Relaxed structures from a DFT study of ZrCp(NMe2)3 adsorbed on fluorinated wurtzite ZnO(10-10), with 11.9 F per nm²

They can include metastable forms and reference structures, such as a clean host or a free molecule. Learned potentials proposed many of the starting structures, and made any amorphous part.

A slab (C11F48H23N3O72Zn96Zr), relaxed in r2SCAN+rVV10 with the first 108 atoms held:
254
Lattice="13.9097 0 0 -5.8234 14.46 0 0 0 37" pbc="T T F"
F 13.657 0.016 5
F 5.731 2.426 5
F 11.716 4.836 5
F 3.79 7.246 5
F 9.775 9.656 5
F 1.849 12.066 5
F 2.727 1.533 5.566
F 8.711 3.943 5.566
F 0.785 6.353 5.566
F 6.77 8.763 5.566
F -1.156 11.173 5.566
F 4.829 13.583 5.566
Zn 1.245 0.408 6.164
Zn 7.229 2.818 6.164
Zn -0.696 5.228 6.164
Zn 5.288 7.638 6.164
Zn -2.637 10.048 6.164
Zn 3.347 12.458 6.164
Zn 4.421 1.987 6.353
Zn 10.405 4.397 6.353
Zn 2.48 6.807 6.353
Zn 8.464 9.217 6.353
Zn 0.539 11.627 6.353
Zn 6.523 14.037 6.353
O 8.132 1.248 6.753
O 0.207 3.658 6.753
O 6.191 6.068 6.753
O -1.734 8.478 6.753
O 4.25 10.888 6.753
O -3.675 13.298 6.753
F 5.126 0.111 6.923
F 11.11 2.521 6.923
F 3.185 4.931 6.923
F 9.169 7.341 6.923
F 1.244 9.751 6.923
F 7.228 12.161 6.923
Zn 7.046 0.009 7.645
O 13.606 0.582 7.563
Zn -0.88 2.418 7.645
O 5.681 2.992 7.563
Zn 5.105 4.829 7.645
O 11.665 5.402 7.563
Zn -2.821 7.239 7.645
O 3.74 7.812 7.563
Zn 3.163 9.649 7.645
O 9.724 10.222 7.563
Zn -4.762 12.059 7.645
O 1.798 12.632 7.563
Zn 9.713 1.339 7.679
Zn 1.788 3.749 7.679
Zn 7.772 6.159 7.679
Zn -0.153 8.569 7.679
Zn 5.831 10.979 7.679
Zn -2.094 13.389 7.679
F 2.922 2.118 7.988
F 8.906 4.528 7.988
F 0.981 6.938 7.988
F 6.965 9.348 7.988
F -0.961 11.758 7.988
F 5.024 14.168 7.988
Zn 13.888 0.024 9.412
Zn 5.962 2.434 9.412
Zn 11.947 4.844 9.412
Zn 4.021 7.254 9.412
Zn 10.005 9.664 9.412
Zn 2.08 12.074 9.412
O 6.696 0.603 9.505
O 12.681 3.013 9.505
O 4.755 5.423 9.505
O 10.739 7.833 9.505
O 2.814 10.243 9.505
O 8.798 12.653 9.505
O 9.691 1.833 9.573
O 1.766 4.242 9.573
O 7.75 6.652 9.573
O -0.175 9.062 9.573
O 5.809 11.473 9.573
O -2.116 13.883 9.573
Zn 3 1.22 9.766
Zn 8.985 3.63 9.766
Zn 1.059 6.04 9.766
Zn 7.043 8.45 9.766
Zn -0.882 10.86 9.766
Zn 5.102 13.27 9.766
Zn 8.406 0.615 10.447
Zn 11.454 1.827 10.44
Zn 0.481 3.025 10.447
Zn 3.529 4.237 10.44
Zn 6.465 5.435 10.447
Zn 9.513 6.647 10.44
Zn -1.46 7.845 10.447
Zn 1.588 9.057 10.44
Zn 4.524 10.255 10.447
Zn 7.572 11.467 10.44
Zn -3.401 12.665 10.447
Zn -0.353 13.877 10.44
O 12.227 0.025 10.519
O 1.209 1.193 10.48
O 4.302 2.435 10.519
O 7.193 3.603 10.48
O 10.286 4.845 10.519
O -0.732 6.013 10.48
O 2.361 7.255 10.519
O 5.252 8.423 10.48
O 8.345 9.665 10.519
O -2.673 10.833 10.48
O 0.42 12.075 10.519
O 3.311 13.243 10.48
O 5.233 0.031 12.288
Zn 1.436 0.596 12.341
O 8.147 1.198 12.339
O 11.247 2.432 12.298
Zn 7.401 3.026 12.349
O 0.212 3.575 12.309
O 3.29 4.824 12.296
Zn -0.478 5.416 12.344
O 9.311 7.219 12.331
O -1.694 8.416 12.342
O 1.4 9.652 12.314
Zn -2.443 10.246 12.35
O 4.29 10.814 12.342
O 7.382 12.036 12.318
Zn 3.537 12.632 12.343
O -3.662 13.22 12.329
Zn 4.545 1.867 12.389
Zn 10.533 4.258 12.37
O 6.21 5.988 12.377
Zn 2.605 6.665 12.381
Zn 5.467 7.833 12.351
Zn 8.584 9.053 12.37
Zn 0.648 11.461 12.376
Zn 6.655 13.857 12.367
Zn 9.965 1.165 12.983
Zn 2.003 3.62 13.073
Zn 7.992 6.046 13.127
Zn 0.103 8.428 13.06
Zn 6.07 10.847 13.09
Zn -1.867 13.268 13.053
O 2.747 1.817 13.191
O 8.728 4.229 13.236
O 0.817 6.632 13.219
O 6.798 9.035 13.212
O -1.139 11.465 13.214
O 4.861 13.84 13.18
O 13.668 0.587 13.335
O -2.161 5.42 13.331
O 3.793 7.865 13.335
O 9.791 10.219 13.344
O 1.853 12.657 13.313
Zn 6.901 0.005 13.37
Zn 12.916 2.411 13.392
O 5.757 3.048 13.396
Zn -2.911 7.239 13.407
Zn 3.048 9.684 13.443
Zn 9.046 12.048 13.413
Zn 4.921 4.84 13.453
F 10.036 1.885 14.831
F 1.437 4.254 14.837
F 0.012 9.343 14.836
F 5.899 11.765 14.862
F -2.174 13.983 14.868
Zn 8.932 3.561 15.007
F 7.967 6.902 14.967
Zn 2.76 1.33 15.071
Zn 0.901 6.148 15.121
Zn 6.826 8.553 15.101
Zn -1.118 10.998 15.107
Zn 4.848 13.498 15.107
Zn 0.123 -0.001 15.189
O 6.435 0.505 15.159
Zn 6.011 2.403 15.237
O 12.688 2.956 15.244
Zn -1.696 4.813 15.163
O 4.291 5.337 15.183
Zn 4.151 7.204 15.199
Zn -3.779 9.628 15.206
Zn 2.209 12.215 15.215
O 10.733 7.79 15.264
O 2.773 10.359 15.27
O 8.75 12.607 15.254
F 10.277 4.759 15.814
F 4.122 2.508 15.857
F 2.183 7.446 15.864
F 8.2 9.738 15.901
F 12.133 0.068 15.954
O 5.216 8.525 15.988
F 0.298 12.105 15.962
O 3.225 13.592 15.981
O 1.244 1.187 16.102
O -0.695 6.107 16.064
O -2.681 10.88 16.068
O 7.683 2.787 16.162
Zn 9.593 6.632 16.411
Zn 1.514 9.303 16.439
Zn 8.213 0.787 16.488
Zn 11.531 1.99 16.538
Zn 0.408 2.861 16.514
Zn 7.513 11.633 16.469
Zn -0.402 14.006 16.483
Zn -1.601 7.67 16.636
Zn 4.339 10.109 16.563
Zn -3.562 12.489 16.607
Zn 3.65 4.488 16.766
F 1.845 3.905 17.294
F 8.229 5.609 17.302
H 5.601 6.247 17.28
F -0.156 8.821 17.286
F 5.844 11.137 17.289
F -2.036 13.527 17.338
F 9.873 1.677 17.405
F 5.564 3.711 17.648
F 6.753 0.244 17.763
F 12.888 2.502 17.824
Zn 7.628 3.77 17.777
F 10.828 7.183 17.817
F 2.891 9.611 17.794
F 8.858 12.073 17.806
H 3.289 1.967 18.08
C 5.189 6.339 18.285
N 3.985 5.515 18.488
H 2.676 7.19 18.464
H 5.007 7.393 18.498
H 1.953 5.662 18.988
H 6.04 6.05 18.951
C 2.849 6.277 19.041
C 3.547 2.124 19.116
H 5.41 0.939 19.339
H 7.43 1.587 19.726
N 7.41 3.716 19.697
C 4.666 1.585 19.782
H 1.923 3.468 19.806
Zr 5.077 4.081 19.774
C 2.824 2.919 20.03
H 7.913 5.769 19.96
H 8.981 2.339 20.11
H 3.017 6.567 20.084
C 7.897 2.427 20.238
H 9.259 4.652 20.185
C 8.185 4.789 20.352
H 5.294 7.191 20.581
C 4.624 2.029 21.127
H 7.681 2.356 21.311
C 3.484 2.854 21.28
H 8.002 4.786 21.432
N 5.285 5.261 21.48
C 5.457 6.707 21.538
H 5.335 1.767 21.896
H 6.464 6.976 21.888
H 3.172 3.354 22.182
H 4.743 7.148 22.248
C 5.404 4.773 22.848
H 5.39 3.689 22.904
H 6.348 5.114 23.295
H 4.595 5.164 23.482

A slab (C11F48H23N3O72Zn96Zr), relaxed in r2SCAN+rVV10 with the first 108 atoms held:
254
Lattice="13.9097 0 0 -5.8234 14.46 0 0 0 37" pbc="T T F"
F 13.657 0.016 5
F 5.731 2.426 5
F 11.716 4.836 5
F 3.79 7.246 5
F 9.775 9.656 5
F 1.849 12.066 5
F 2.727 1.533 5.566
F 8.711 3.943 5.566
F 0.785 6.353 5.566
F 6.77 8.763 5.566
F -1.156 11.173 5.566
F 4.829 13.583 5.566
Zn 1.245 0.408 6.164
Zn 7.229 2.818 6.164
Zn -0.696 5.228 6.164
Zn 5.288 7.638 6.164
Zn -2.637 10.048 6.164
Zn 3.347 12.458 6.164
Zn 4.421 1.987 6.353
Zn 10.405 4.397 6.353
Zn 2.48 6.807 6.353
Zn 8.464 9.217 6.353
Zn 0.539 11.627 6.353
Zn 6.523 14.037 6.353
O 8.132 1.248 6.753
O 0.207 3.658 6.753
O 6.191 6.068 6.753
O -1.734 8.478 6.753
O 4.25 10.888 6.753
O -3.675 13.298 6.753
F 5.126 0.111 6.923
F 11.11 2.521 6.923
F 3.185 4.931 6.923
F 9.169 7.341 6.923
F 1.244 9.751 6.923
F 7.228 12.161 6.923
Zn 7.046 0.009 7.645
O 13.606 0.582 7.563
Zn -0.88 2.418 7.645
O 5.681 2.992 7.563
Zn 5.105 4.829 7.645
O 11.665 5.402 7.563
Zn -2.821 7.239 7.645
O 3.74 7.812 7.563
Zn 3.163 9.649 7.645
O 9.724 10.222 7.563
Zn -4.762 12.059 7.645
O 1.798 12.632 7.563
Zn 9.713 1.339 7.679
Zn 1.788 3.749 7.679
Zn 7.772 6.159 7.679
Zn -0.153 8.569 7.679
Zn 5.831 10.979 7.679
Zn -2.094 13.389 7.679
F 2.922 2.118 7.988
F 8.906 4.528 7.988
F 0.981 6.938 7.988
F 6.965 9.348 7.988
F -0.961 11.758 7.988
F 5.024 14.168 7.988
Zn 13.888 0.024 9.412
Zn 5.962 2.434 9.412
Zn 11.947 4.844 9.412
Zn 4.021 7.254 9.412
Zn 10.005 9.664 9.412
Zn 2.08 12.074 9.412
O 6.696 0.603 9.505
O 12.681 3.013 9.505
O 4.755 5.423 9.505
O 10.739 7.833 9.505
O 2.814 10.243 9.505
O 8.798 12.653 9.505
O 9.691 1.833 9.573
O 1.766 4.242 9.573
O 7.75 6.652 9.573
O -0.175 9.062 9.573
O 5.809 11.473 9.573
O -2.116 13.883 9.573
Zn 3 1.22 9.766
Zn 8.985 3.63 9.766
Zn 1.059 6.04 9.766
Zn 7.043 8.45 9.766
Zn -0.882 10.86 9.766
Zn 5.102 13.27 9.766
Zn 8.406 0.615 10.447
Zn 11.454 1.827 10.44
Zn 0.481 3.025 10.447
Zn 3.529 4.237 10.44
Zn 6.465 5.435 10.447
Zn 9.513 6.647 10.44
Zn -1.46 7.845 10.447
Zn 1.588 9.057 10.44
Zn 4.524 10.255 10.447
Zn 7.572 11.467 10.44
Zn -3.401 12.665 10.447
Zn -0.353 13.877 10.44
O 12.227 0.025 10.519
O 1.209 1.193 10.48
O 4.302 2.435 10.519
O 7.193 3.603 10.48
O 10.286 4.845 10.519
O -0.732 6.013 10.48
O 2.361 7.255 10.519
O 5.252 8.423 10.48
O 8.345 9.665 10.519
O -2.673 10.833 10.48
O 0.42 12.075 10.519
O 3.311 13.243 10.48
Zn 1.433 0.598 12.349
Zn 7.417 3.016 12.348
O 3.336 4.806 12.326
Zn -0.48 5.406 12.345
O 6.244 5.995 12.342
O 9.314 7.228 12.322
Zn 5.508 7.816 12.341
O -1.722 8.407 12.325
O 1.346 9.656 12.287
Zn -2.461 10.236 12.339
O 4.268 10.844 12.337
O 7.356 12.092 12.298
O -3.672 13.222 12.314
O -0.601 14.45 12.286
O 8.171 1.173 12.372
Zn 4.558 1.839 12.367
O 11.257 2.391 12.351
O 0.235 3.569 12.351
Zn 10.546 4.229 12.364
Zn 2.601 6.617 12.366
Zn 8.582 9.05 12.374
Zn 0.653 11.486 12.365
Zn 3.561 12.69 12.356
Zn 6.608 13.911 12.398
Zn 0.076 8.419 13.042
Zn 6.072 10.857 13.038
Zn 2.038 3.577 13.064
Zn 8.025 6.009 13.097
Zn -1.882 13.242 13.058
Zn 9.942 1.234 13.184
O 2.775 1.784 13.196
O 8.759 4.205 13.192
O 0.822 6.63 13.216
O 6.789 9.059 13.195
O -1.13 11.442 13.191
O -0.243 0.607 13.345
O 5.737 3.041 13.312
O -2.159 5.409 13.331
O 3.817 7.806 13.296
Zn 3.041 9.599 13.309
O 9.768 10.259 13.327
O 1.865 12.689 13.333
O 4.83 13.87 13.33
Zn 6.877 0.033 13.397
Zn 5.001 4.858 13.44
Zn 10.988 7.228 13.403
Zn 9.013 12.089 13.41
Zn 12.914 2.425 13.48
F 6.113 11.666 14.85
F 1.827 4.427 14.855
F 7.816 6.942 14.864
F -0.233 9.107 14.868
F -2.37 13.812 14.887
F 9.861 2.01 15.037
O 6.154 0.53 15.093
Zn 2.95 1.285 15.077
Zn 8.807 3.686 15.077
Zn 0.853 6.188 15.117
Zn 6.78 8.674 15.111
O 2.603 10.037 15.123
Zn -1.104 10.904 15.053
Zn 2.201 11.918 15.059
Zn 0.19 0.052 15.2
Zn 6.099 2.393 15.194
Zn -1.798 4.835 15.193
Zn 4.136 7.415 15.21
O 10.708 7.826 15.236
Zn -3.761 9.672 15.171
Zn 5.017 13.363 15.203
O -1.186 3.015 15.348
O 4.716 5.559 15.253
O -5.097 12.656 15.267
F 10.149 4.981 15.785
F 12.154 0.199 15.871
F 4.148 2.647 15.867
O 7.143 3.767 15.873
F 8.253 9.711 15.93
F 0.355 11.971 15.862
O 1.351 1.279 15.999
F 2.251 7.288 16.002
O 5.173 8.76 16.014
O -0.721 6.098 16.067
O -2.623 10.847 16.078
O 3.706 12.397 16.162
Zn 9.49 6.846 16.439
Zn 0.579 2.947 16.477
Zn 3.565 4.521 16.483
Zn 6.337 5.346 16.528
Zn 1.559 9.222 16.518
Zn 4.355 10.432 16.471
Zn 7.698 11.629 16.522
Zn -3.393 12.54 16.518
Zn -0.18 13.877 16.511
Zn -1.592 7.713 16.581
Zn 11.673 2.087 16.825
F 1.922 4.1 17.324
F 7.86 6.32 17.298
F -0.076 8.74 17.349
F -1.84 13.5 17.346
H 8.741 2.032 17.401
F 6.042 11.269 17.373
H 8.987 3.792 17.468
F 1.393 13.811 17.642
F 10.275 0.208 17.744
F 4.939 4.909 17.812
F 10.838 7.255 17.789
F 2.814 10.138 17.755
F -4.795 12.033 17.799
F -0.579 2.34 17.885
Zn 3.188 13.033 17.865
C 9.118 2.853 18.012
H 11.143 4.666 18.05
H 7.879 14.385 18.242
H 6.341 13.496 18.309
N 10.529 2.646 18.374
H 8.465 2.949 18.89
C 11.093 3.925 18.856
C 7.148 13.915 18.913
H 12.102 3.766 19.231
H 7.648 13.083 19.421
H 10.477 4.372 19.641
H 5.39 12.118 19.717
Zr 10.501 0.785 19.782
N 3.526 13.15 19.77
N 12.482 0.431 19.882
H 0.446 1.348 19.906
H 3.999 11.096 20.074
H 1.502 13.697 20.094
H 1.813 11.961 20.166
C 4.437 12.086 20.245
C 2.218 12.946 20.424
C -0.288 0.952 20.615
H 9.065 3.447 20.848
H 0.197 0.158 21.199
H -0.572 1.758 21.285
C 9.507 2.568 21.287
H 4.628 12.188 21.321
H 7.787 1.167 21.395
H 2.3 12.985 21.515
C 8.828 1.372 21.59
H 11.623 3.179 21.595
C 10.855 2.43 21.698
C 9.757 0.494 22.201
C 10.998 1.153 22.279
H 3.734 13.958 22.56
H 11.903 0.731 22.683

A slab (C11F48H23N3O72Zn96Zr), relaxed in r2SCAN+rVV10 with the first 108 atoms held:
254
Lattice="13.9097 0 0 -5.8234 14.46 0 0 0 37" pbc="T T F"
F 13.657 0.016 5
F 5.731 2.426 5
F 11.716 4.836 5
F 3.79 7.246 5
F 9.775 9.656 5
F 1.849 12.066 5
F 2.727 1.533 5.566
F 8.711 3.943 5.566
F 0.785 6.353 5.566
F 6.77 8.763 5.566
F -1.156 11.173 5.566
F 4.829 13.583 5.566
Zn 1.245 0.408 6.164
Zn 7.229 2.818 6.164
Zn -0.696 5.228 6.164
Zn 5.288 7.638 6.164
Zn -2.637 10.048 6.164
Zn 3.347 12.458 6.164
Zn 4.421 1.987 6.353
Zn 10.405 4.397 6.353
Zn 2.48 6.807 6.353
Zn 8.464 9.217 6.353
Zn 0.539 11.627 6.353
Zn 6.523 14.037 6.353
O 8.132 1.248 6.753
O 0.207 3.658 6.753
O 6.191 6.068 6.753
O -1.734 8.478 6.753
O 4.25 10.888 6.753
O -3.675 13.298 6.753
F 5.126 0.111 6.923
F 11.11 2.521 6.923
F 3.185 4.931 6.923
F 9.169 7.341 6.923
F 1.244 9.751 6.923
F 7.228 12.161 6.923
Zn 7.046 0.009 7.645
O 13.606 0.582 7.563
Zn -0.88 2.418 7.645
O 5.681 2.992 7.563
Zn 5.105 4.829 7.645
O 11.665 5.402 7.563
Zn -2.821 7.239 7.645
O 3.74 7.812 7.563
Zn 3.163 9.649 7.645
O 9.724 10.222 7.563
Zn -4.762 12.059 7.645
O 1.798 12.632 7.563
Zn 9.713 1.339 7.679
Zn 1.788 3.749 7.679
Zn 7.772 6.159 7.679
Zn -0.153 8.569 7.679
Zn 5.831 10.979 7.679
Zn -2.094 13.389 7.679
F 2.922 2.118 7.988
F 8.906 4.528 7.988
F 0.981 6.938 7.988
F 6.965 9.348 7.988
F -0.961 11.758 7.988
F 5.024 14.168 7.988
Zn 13.888 0.024 9.412
Zn 5.962 2.434 9.412
Zn 11.947 4.844 9.412
Zn 4.021 7.254 9.412
Zn 10.005 9.664 9.412
Zn 2.08 12.074 9.412
O 6.696 0.603 9.505
O 12.681 3.013 9.505
O 4.755 5.423 9.505
O 10.739 7.833 9.505
O 2.814 10.243 9.505
O 8.798 12.653 9.505
O 9.691 1.833 9.573
O 1.766 4.242 9.573
O 7.75 6.652 9.573
O -0.175 9.062 9.573
O 5.809 11.473 9.573
O -2.116 13.883 9.573
Zn 3 1.22 9.766
Zn 8.985 3.63 9.766
Zn 1.059 6.04 9.766
Zn 7.043 8.45 9.766
Zn -0.882 10.86 9.766
Zn 5.102 13.27 9.766
Zn 8.406 0.615 10.447
Zn 11.454 1.827 10.44
Zn 0.481 3.025 10.447
Zn 3.529 4.237 10.44
Zn 6.465 5.435 10.447
Zn 9.513 6.647 10.44
Zn -1.46 7.845 10.447
Zn 1.588 9.057 10.44
Zn 4.524 10.255 10.447
Zn 7.572 11.467 10.44
Zn -3.401 12.665 10.447
Zn -0.353 13.877 10.44
O 12.227 0.025 10.519
O 1.209 1.193 10.48
O 4.302 2.435 10.519
O 7.193 3.603 10.48
O 10.286 4.845 10.519
O -0.732 6.013 10.48
O 2.361 7.255 10.519
O 5.252 8.423 10.48
O 8.345 9.665 10.519
O -2.673 10.833 10.48
O 0.42 12.075 10.519
O 3.311 13.243 10.48
O 8.176 1.183 12.341
O 11.273 2.415 12.317
Zn 7.428 3.011 12.348
O 0.248 3.587 12.346
O 3.339 4.815 12.319
Zn -0.502 5.407 12.347
O 6.209 5.992 12.33
O 9.29 7.256 12.293
Zn 5.47 7.821 12.337
O -1.718 8.425 12.335
O 1.377 9.662 12.301
Zn -2.449 10.254 12.348
O 4.258 10.806 12.317
O 7.319 12.046 12.294
Zn 3.551 12.642 12.343
O -0.551 14.454 12.325
Zn 1.418 0.619 12.355
Zn 4.545 1.827 12.367
Zn 10.527 4.225 12.376
Zn 2.597 6.631 12.371
Zn 8.581 9.084 12.384
Zn 0.642 11.48 12.383
O -3.653 13.233 12.364
Zn 6.644 13.893 12.378
Zn 8.012 6.019 13.032
Zn 0.089 8.413 13.015
Zn 9.973 1.196 13.063
Zn 2.026 3.629 13.099
Zn 6.043 10.838 13.082
Zn -1.868 13.273 13.109
O 2.76 1.82 13.196
O 8.737 4.222 13.212
O 0.81 6.624 13.197
O 6.786 9.034 13.194
O 4.856 13.851 13.217
O 13.653 0.629 13.329
O 5.75 2.998 13.343
O 11.727 5.415 13.322
O 3.795 7.818 13.335
O -1.152 11.457 13.274
O 1.868 12.647 13.331
Zn 6.954 0.01 13.402
Zn 5.001 4.827 13.415
Zn 10.962 7.222 13.375
Zn 3.044 9.643 13.396
O -4.115 10.28 13.364
Zn 8.976 12.081 13.404
Zn -0.989 2.454 13.46
F 9.861 2.095 14.842
F 0.079 9.19 14.836
F 1.891 4.566 14.871
F 7.744 6.729 14.853
F 5.547 11.47 14.89
F -1.885 14.15 14.924
Zn 2.797 1.322 15.08
Zn 8.764 3.778 15.113
Zn 0.79 6.269 15.126
Zn 6.782 8.47 15.056
Zn -1.018 10.859 15.1
O 8.341 12.57 15.138
Zn 4.948 13.377 15.112
Zn 6.1 2.411 15.197
Zn -1.827 4.983 15.235
Zn 4.145 7.234 15.191
O 10.557 7.74 15.176
Zn -3.804 9.62 15.173
O 2.83 10.2 15.245
Zn 2.315 12.047 15.167
Zn -5.726 14.432 15.207
O 6.71 0.576 15.26
O 12.635 3.124 15.282
O 4.724 5.388 15.265
F 8.214 9.581 15.822
F 12.049 0.21 15.871
O 1.165 1.325 15.912
F 4.171 2.491 15.913
F 2.256 7.32 15.949
F 0.381 12.034 15.85
F 10.16 4.904 15.962
O -0.825 6.368 16.005
O 7.203 3.642 16.079
O 5.266 8.435 16.09
O 3.359 13.318 16.057
O -2.315 10.177 16.264
Zn -0.272 13.928 16.417
Zn 11.39 2.072 16.46
Zn 3.48 4.395 16.455
Zn 9.482 6.814 16.512
Zn -1.669 8.037 16.545
Zn 1.67 9.246 16.527
Zn 7.683 11.469 16.507
Zn 8.306 0.45 16.599
Zn 0.293 2.849 16.619
Zn 6.315 5.243 16.619
Zn 4.489 10.117 16.553
F 9.714 1.603 17.293
F 1.831 3.877 17.299
F 7.825 6.304 17.319
F -1.709 13.077 17.325
F 0.015 8.864 17.361
F 6.03 11.098 17.353
H -4.277 13.558 17.581
Zn -2.714 11.336 17.743
F 9.228 11.256 17.663
F 12.737 2.436 17.822
F 4.827 4.782 17.812
F 10.774 7.538 17.789
F 3.026 9.787 17.816
F 1.027 14.396 17.806
H 2.62 1.455 18.194
C -4.372 14.061 18.53
C 2.013 0.852 18.85
H 5.778 1.753 19.027
H -0.204 11.772 19.226
H -0.653 10.064 19.345
H 4.158 2.314 19.485
N -2.262 11.442 19.637
H 8.28 12.662 19.726
C -5.083 13.593 19.664
C 5.034 1.77 19.833
C -0.837 11.06 19.762
H -2.911 9.429 19.938
H 0.789 14.019 20.025
C 1.654 1.168 20.18
H -4.136 10.662 20.248
N 4.689 0.429 20.253
C -3.074 10.433 20.35
Zr -2.672 13.588 20.38
C 0.858 0.112 20.68
H 1.943 2.056 20.721
H 5.472 2.337 20.666
H -0.532 11.04 20.816
C 0.024 14.184 20.789
H -0.264 13.202 21.194
H -2.812 10.41 21.413
H 6.293 0.279 21.625
H 0.422 0.061 21.665
H -4.55 12.029 22.173
N -2.788 13.175 22.396
C -3.923 12.463 22.954
H -1.211 14.402 23.062
C -2.035 13.812 23.459
H -3.595 11.642 23.607
H -4.556 13.129 23.561
H 3.149 0.025 24.05
H -1.622 13.067 24.154

The free adsorbate (C11H23N3Zr), relaxed in r2SCAN+rVV10:
38
C11H23N3Zr
Zr -0.169 -0.185 -0.011
C -1.949 -1.688 -1.084
C -2.447 -1.28 0.175
C -1.659 -1.892 1.18
C -0.666 -2.662 0.543
C -0.841 -2.532 -0.858
H -2.332 -1.386 -2.047
H -3.289 -0.624 0.347
H -1.787 -1.77 2.245
H 0.104 -3.237 1.036
H -0.233 -2.993 -1.622
C 0.435 1.491 -2.619
N -0.475 1.158 -1.545
C -1.786 1.722 -1.771
H 0.066 1.127 -3.592
H 0.566 2.579 -2.711
H 1.415 1.045 -2.445
H -2.232 1.372 -2.716
H -1.75 2.821 -1.816
H -2.474 1.457 -0.962
C 2.692 0.346 0.03
N 1.795 -0.778 -0.197
C 2.546 -1.992 -0.404
H 3.328 0.188 0.913
H 3.356 0.508 -0.832
H 2.13 1.272 0.192
H 3.215 -1.904 -1.274
H 3.182 -2.228 0.463
H 1.884 -2.838 -0.578
C -0.758 2.345 1.818
N -0.215 1.015 1.678
C 0.179 0.464 2.955
H -0.029 3.031 2.279
H -1.657 2.363 2.456
H -1.027 2.756 0.843
H 0.937 1.091 3.449
H -0.67 0.373 3.653
H 0.615 -0.533 2.832
